Relaxed structures from a DFT study of SiCl2 adsorbed on Mo/Si-terminated tetragonal MoSi2(110)

They can include metastable forms and reference structures, such as a clean host or a free molecule. Learned potentials proposed many of the starting structures, and made any amorphous part.

A slab (Cl2Mo28Si57), relaxed in rev-vdW-DF2 with the first 42 atoms held:
87
Lattice="12.0174 0 0 -6.0044 10.4182 0 0 0 22.5" pbc="T T F"
Si 10.746 0.245 6
Mo 8.155 0.744 6
Si 5.564 1.243 6
Si 3.021 1.733 6
Mo 0.43 2.232 6
Si 9.857 2.732 6
Si 7.314 3.222 6
Mo 4.723 3.721 6
Si 2.132 4.22 6
Si -0.411 4.71 6
Mo -3.002 5.209 6
Si 6.424 5.708 6
Si 3.881 6.198 6
Mo 1.29 6.697 6
Si -1.301 7.197 6
Si -3.844 7.686 6
Mo 5.583 8.186 6
Si 2.992 8.685 6
Si 0.449 9.175 6
Mo -2.142 9.674 6
Si -4.733 10.173 6
Mo 0 0 8.274
Si 9.426 0.499 8.274
Si 6.884 0.989 8.274
Mo 4.293 1.488 8.274
Si 1.702 1.988 8.274
Si -0.841 2.477 8.274
Mo 8.585 2.977 8.274
Si 5.994 3.476 8.274
Si 3.451 3.966 8.274
Mo 0.86 4.465 8.274
Si -1.731 4.964 8.274
Si 7.744 5.454 8.274
Mo 5.153 5.953 8.274
Si 2.562 6.452 8.274
Si 0.019 6.942 8.274
Mo -2.572 7.441 8.274
Si 6.854 7.941 8.274
Si 4.312 8.431 8.274
Mo 1.721 8.93 8.274
Si -0.871 9.429 8.274
Si -3.413 9.919 8.274
Mo 8.149 0.746 10.513
Mo 0.427 2.22 10.536
Mo 4.722 3.723 10.514
Mo -3.001 5.209 10.513
Mo 1.29 6.697 10.517
Mo 5.586 8.199 10.545
Mo -2.136 9.674 10.514
Si 10.728 0.25 10.554
Si 5.564 1.246 10.568
Si 3.023 1.736 10.575
Si 9.855 2.733 10.576
Si 7.313 3.224 10.567
Si 2.131 4.219 10.57
Si -0.411 4.707 10.569
Si 6.426 5.708 10.568
Si 3.879 6.198 10.57
Si -1.298 7.193 10.569
Si -3.837 7.687 10.566
Si 2.985 8.688 10.565
Si 0.447 9.174 10.57
Si -4.715 10.172 10.555
Mo 4.295 1.493 12.724
Mo 8.58 2.98 12.725
Mo 0.857 4.457 12.723
Mo 5.154 5.958 12.721
Mo -2.567 7.441 12.721
Mo 1.719 8.932 12.721
Mo 6.011 10.409 12.744
Si 9.393 0.509 12.829
Si 6.907 0.985 12.821
Si 5.967 3.481 12.82
Si 3.483 3.963 12.825
Si -1.755 4.965 12.819
Si 7.775 5.445 12.823
Si 2.523 6.444 12.833
Si 0.044 6.94 12.826
Si 6.857 7.904 12.822
Si 4.295 8.397 12.814
Si -0.895 9.436 12.828
Si -3.378 9.917 12.83
Si 1.675 1.993 12.852
Si -0.818 2.472 12.856
Si 5.888 9.676 15.003
Cl -4.626 8.88 16.227
Cl 4.207 9.417 16.228

A slab (Cl2Mo28Si57), relaxed in rev-vdW-DF2 with the first 42 atoms held:
87
Lattice="12.0174 0 0 -6.0044 10.4182 0 0 0 22.5" pbc="T T F"
Si 10.746 0.245 6
Mo 8.155 0.744 6
Si 5.564 1.243 6
Si 3.021 1.733 6
Mo 0.43 2.232 6
Si 9.857 2.732 6
Si 7.314 3.222 6
Mo 4.723 3.721 6
Si 2.132 4.22 6
Si -0.411 4.71 6
Mo -3.002 5.209 6
Si 6.424 5.708 6
Si 3.881 6.198 6
Mo 1.29 6.697 6
Si -1.301 7.197 6
Si -3.844 7.686 6
Mo 5.583 8.186 6
Si 2.992 8.685 6
Si 0.449 9.175 6
Mo -2.142 9.674 6
Si -4.733 10.173 6
Mo 0 0 8.274
Si 9.426 0.499 8.274
Si 6.884 0.989 8.274
Mo 4.293 1.488 8.274
Si 1.702 1.988 8.274
Si -0.841 2.477 8.274
Mo 8.585 2.977 8.274
Si 5.994 3.476 8.274
Si 3.451 3.966 8.274
Mo 0.86 4.465 8.274
Si -1.731 4.964 8.274
Si 7.744 5.454 8.274
Mo 5.153 5.953 8.274
Si 2.562 6.452 8.274
Si 0.019 6.942 8.274
Mo -2.572 7.441 8.274
Si 6.854 7.941 8.274
Si 4.312 8.431 8.274
Mo 1.721 8.93 8.274
Si -0.871 9.429 8.274
Si -3.413 9.919 8.274
Mo 8.161 0.742 10.513
Mo 0.423 2.232 10.514
Mo 4.718 3.707 10.546
Mo -3.003 5.209 10.517
Mo 1.289 6.697 10.513
Mo 5.583 8.183 10.514
Mo -2.139 9.685 10.536
Si 10.746 0.242 10.568
Si 5.582 1.238 10.554
Si 3.002 1.734 10.554
Si 9.859 2.732 10.57
Si 7.32 3.218 10.564
Si 2.125 4.218 10.567
Si -0.414 4.712 10.569
Si 6.427 5.709 10.57
Si 3.879 6.197 10.568
Si -1.301 7.198 10.569
Si -3.843 7.688 10.57
Si 2.992 8.682 10.568
Si 0.45 9.173 10.576
Si -4.735 10.171 10.576
Mo 4.295 1.495 12.743
Mo 8.586 2.974 12.721
Mo 0.855 4.464 12.721
Mo 5.151 5.947 12.72
Mo -2.57 7.449 12.723
Mo 1.724 8.926 12.725
Mo 6.009 10.412 12.724
Si 9.403 0.502 12.821
Si 6.916 0.979 12.83
Si 1.665 1.988 12.831
Si -0.817 2.469 12.828
Si 6.013 3.508 12.81
Si 3.451 4.002 12.828
Si -1.756 4.966 12.825
Si 7.782 5.461 12.833
Si 2.53 6.461 12.824
Si 0.042 6.94 12.818
Si 6.822 7.943 12.824
Si 4.338 8.423 12.821
Si -0.894 9.434 12.856
Si -3.387 9.913 12.853
Si 4.413 2.236 15
Cl 6.089 2.532 16.224
Cl 2.891 2.989 16.228

A slab (Cl2Mo28Si57), relaxed in rev-vdW-DF2 with the first 42 atoms held:
87
Lattice="12.0174 0 0 -6.0044 10.4182 0 0 0 22.5" pbc="T T F"
Si 10.746 0.245 6
Mo 8.155 0.744 6
Si 5.564 1.243 6
Si 3.021 1.733 6
Mo 0.43 2.232 6
Si 9.857 2.732 6
Si 7.314 3.222 6
Mo 4.723 3.721 6
Si 2.132 4.22 6
Si -0.411 4.71 6
Mo -3.002 5.209 6
Si 6.424 5.708 6
Si 3.881 6.198 6
Mo 1.29 6.697 6
Si -1.301 7.197 6
Si -3.844 7.686 6
Mo 5.583 8.186 6
Si 2.992 8.685 6
Si 0.449 9.175 6
Mo -2.142 9.674 6
Si -4.733 10.173 6
Mo 0 0 8.274
Si 9.426 0.499 8.274
Si 6.884 0.989 8.274
Mo 4.293 1.488 8.274
Si 1.702 1.988 8.274
Si -0.841 2.477 8.274
Mo 8.585 2.977 8.274
Si 5.994 3.476 8.274
Si 3.451 3.966 8.274
Mo 0.86 4.465 8.274
Si -1.731 4.964 8.274
Si 7.744 5.454 8.274
Mo 5.153 5.953 8.274
Si 2.562 6.452 8.274
Si 0.019 6.942 8.274
Mo -2.572 7.441 8.274
Si 6.854 7.941 8.274
Si 4.312 8.431 8.274
Mo 1.721 8.93 8.274
Si -0.871 9.429 8.274
Si -3.413 9.919 8.274
Mo 8.149 0.746 10.513
Mo 0.427 2.22 10.536
Mo 4.722 3.723 10.514
Mo -3.001 5.209 10.513
Mo 1.29 6.697 10.517
Mo 5.586 8.199 10.545
Mo -2.136 9.674 10.514
Si 10.728 0.25 10.554
Si 5.564 1.246 10.568
Si 3.023 1.736 10.575
Si 9.855 2.733 10.576
Si 7.313 3.224 10.567
Si 2.131 4.219 10.57
Si -0.411 4.707 10.569
Si 6.426 5.708 10.568
Si 3.879 6.198 10.57
Si -1.298 7.193 10.569
Si -3.837 7.687 10.566
Si 2.985 8.688 10.565
Si 0.447 9.174 10.57
Si -4.715 10.172 10.555
Mo 4.295 1.493 12.724
Mo 8.581 2.98 12.725
Mo 0.858 4.457 12.723
Mo 5.155 5.958 12.721
Mo -2.567 7.441 12.721
Mo 1.719 8.932 12.721
Mo 6.011 10.409 12.744
Si 9.393 0.509 12.829
Si 6.907 0.986 12.821
Si 5.968 3.481 12.82
Si 3.483 3.963 12.825
Si -1.755 4.965 12.819
Si 7.774 5.445 12.823
Si 2.523 6.445 12.834
Si 0.045 6.94 12.826
Si 6.857 7.905 12.821
Si 4.295 8.396 12.814
Si -0.895 9.435 12.828
Si -3.378 9.917 12.831
Si 1.675 1.993 12.852
Si -0.818 2.472 12.856
Si 5.884 9.677 15.004
Cl -4.635 8.87 16.226
Cl 4.202 9.433 16.23

A slab (Cl2Mo28Si57), relaxed in rev-vdW-DF2 with the first 42 atoms held:
87
Lattice="12.0174 0 0 -6.0044 10.4182 0 0 0 22.5" pbc="T T F"
Si 10.746 0.245 6
Mo 8.155 0.744 6
Si 5.564 1.243 6
Si 3.021 1.733 6
Mo 0.43 2.232 6
Si 9.857 2.732 6
Si 7.314 3.222 6
Mo 4.723 3.721 6
Si 2.132 4.22 6
Si -0.411 4.71 6
Mo -3.002 5.209 6
Si 6.424 5.708 6
Si 3.881 6.198 6
Mo 1.29 6.697 6
Si -1.301 7.197 6
Si -3.844 7.686 6
Mo 5.583 8.186 6
Si 2.992 8.685 6
Si 0.449 9.175 6
Mo -2.142 9.674 6
Si -4.733 10.173 6
Mo 0 0 8.274
Si 9.426 0.499 8.274
Si 6.884 0.989 8.274
Mo 4.293 1.488 8.274
Si 1.702 1.988 8.274
Si -0.841 2.477 8.274
Mo 8.585 2.977 8.274
Si 5.994 3.476 8.274
Si 3.451 3.966 8.274
Mo 0.86 4.465 8.274
Si -1.731 4.964 8.274
Si 7.744 5.454 8.274
Mo 5.153 5.953 8.274
Si 2.562 6.452 8.274
Si 0.019 6.942 8.274
Mo -2.572 7.441 8.274
Si 6.854 7.941 8.274
Si 4.312 8.431 8.274
Mo 1.721 8.93 8.274
Si -0.871 9.429 8.274
Si -3.413 9.919 8.274
Mo 8.152 0.732 10.536
Mo 0.43 2.234 10.514
Mo 4.724 3.72 10.513
Mo -3.002 5.208 10.517
Mo 1.294 6.711 10.545
Mo 5.589 8.185 10.514
Mo -2.148 9.676 10.513
Si 10.748 0.247 10.575
Si 5.563 1.244 10.576
Si 3.021 1.735 10.568
Si 9.856 2.73 10.57
Si 7.314 3.219 10.569
Si 2.134 4.219 10.568
Si -0.414 4.709 10.57
Si 6.427 5.705 10.569
Si 3.888 6.199 10.566
Si -1.307 7.199 10.564
Si -3.846 7.685 10.57
Si 3.01 8.683 10.555
Si 0.431 9.179 10.554
Si -4.733 10.176 10.568
Mo 0.003 0.004 12.724
Mo 4.288 1.491 12.725
Mo 8.582 2.968 12.723
Mo 0.862 4.469 12.72
Mo 5.158 5.953 12.72
Mo -2.574 7.443 12.721
Mo 1.718 8.92 12.744
Si 1.675 1.993 12.82
Si -0.81 2.474 12.825
Si 5.97 3.476 12.819
Si 3.482 3.956 12.823
Si -1.769 4.956 12.834
Si 7.769 5.451 12.826
Si 2.563 6.415 12.823
Si 0.002 6.908 12.812
Si 6.83 7.947 12.828
Si 4.348 8.428 12.83
Si -0.904 9.438 12.83
Si -3.39 9.915 12.821
Si 9.4 0.504 12.852
Si 6.907 0.983 12.856
Si 1.6 8.18 15.001
Cl 3.11 7.396 16.224
Cl -0.079 7.902 16.225

A slab (Cl2Mo28Si57), relaxed in rev-vdW-DF2 with the first 42 atoms held:
87
Lattice="12.0174 0 0 -6.0044 10.4182 0 0 0 22.5" pbc="T T F"
Si 10.746 0.245 6
Mo 8.155 0.744 6
Si 5.564 1.243 6
Si 3.021 1.733 6
Mo 0.43 2.232 6
Si 9.857 2.732 6
Si 7.314 3.222 6
Mo 4.723 3.721 6
Si 2.132 4.22 6
Si -0.411 4.71 6
Mo -3.002 5.209 6
Si 6.424 5.708 6
Si 3.881 6.198 6
Mo 1.29 6.697 6
Si -1.301 7.197 6
Si -3.844 7.686 6
Mo 5.583 8.186 6
Si 2.992 8.685 6
Si 0.449 9.175 6
Mo -2.142 9.674 6
Si -4.733 10.173 6
Mo 0 0 8.274
Si 9.426 0.499 8.274
Si 6.884 0.989 8.274
Mo 4.293 1.488 8.274
Si 1.702 1.988 8.274
Si -0.841 2.477 8.274
Mo 8.585 2.977 8.274
Si 5.994 3.476 8.274
Si 3.451 3.966 8.274
Mo 0.86 4.465 8.274
Si -1.731 4.964 8.274
Si 7.744 5.454 8.274
Mo 5.153 5.953 8.274
Si 2.562 6.452 8.274
Si 0.019 6.942 8.274
Mo -2.572 7.441 8.274
Si 6.854 7.941 8.274
Si 4.312 8.431 8.274
Mo 1.721 8.93 8.274
Si -0.871 9.429 8.274
Si -3.413 9.919 8.274
Mo 8.154 0.742 10.516
Si 3.04 1.727 10.532
Si 9.832 2.728 10.546
Mo 4.721 3.725 10.51
Mo 9.012 5.212 10.514
Mo 1.291 6.685 10.522
Mo 5.585 8.191 10.516
Mo -2.133 9.669 10.508
Si 10.746 0.245 10.607
Si 5.577 1.24 10.563
Mo 0.418 2.231 10.563
Si 7.294 3.228 10.558
Si 2.134 4.224 10.586
Si -0.413 4.717 10.587
Si 6.423 5.715 10.568
Si 3.881 6.202 10.566
Si -1.293 7.193 10.57
Si -3.842 7.686 10.569
Si 2.999 8.684 10.566
Si 0.45 9.168 10.565
Si -4.724 10.165 10.571
Mo 4.306 1.479 12.701
Si 1.798 1.938 12.724
Mo 8.545 2.983 12.7
Mo 5.159 5.979 12.719
Mo -2.572 7.439 12.718
Mo 1.722 8.917 12.712
Mo 0.049 0.005 12.809
Si 6.911 0.98 12.831
Si -0.979 2.619 12.79
Si 5.947 3.49 12.831
Si 3.501 3.974 12.824
Mo 0.89 4.449 12.791
Si -1.791 5.002 12.845
Si 7.75 5.451 12.821
Si 2.547 6.463 12.815
Si 0.061 6.934 12.832
Si 6.844 7.964 12.816
Si 4.34 8.453 12.828
Si -0.883 9.426 12.82
Si -3.352 9.903 12.838
Si 9.375 0.5 12.864
Si -0.141 1.654 14.736
Cl 0.966 3.537 15.328
Cl 10.637 1.486 16.415
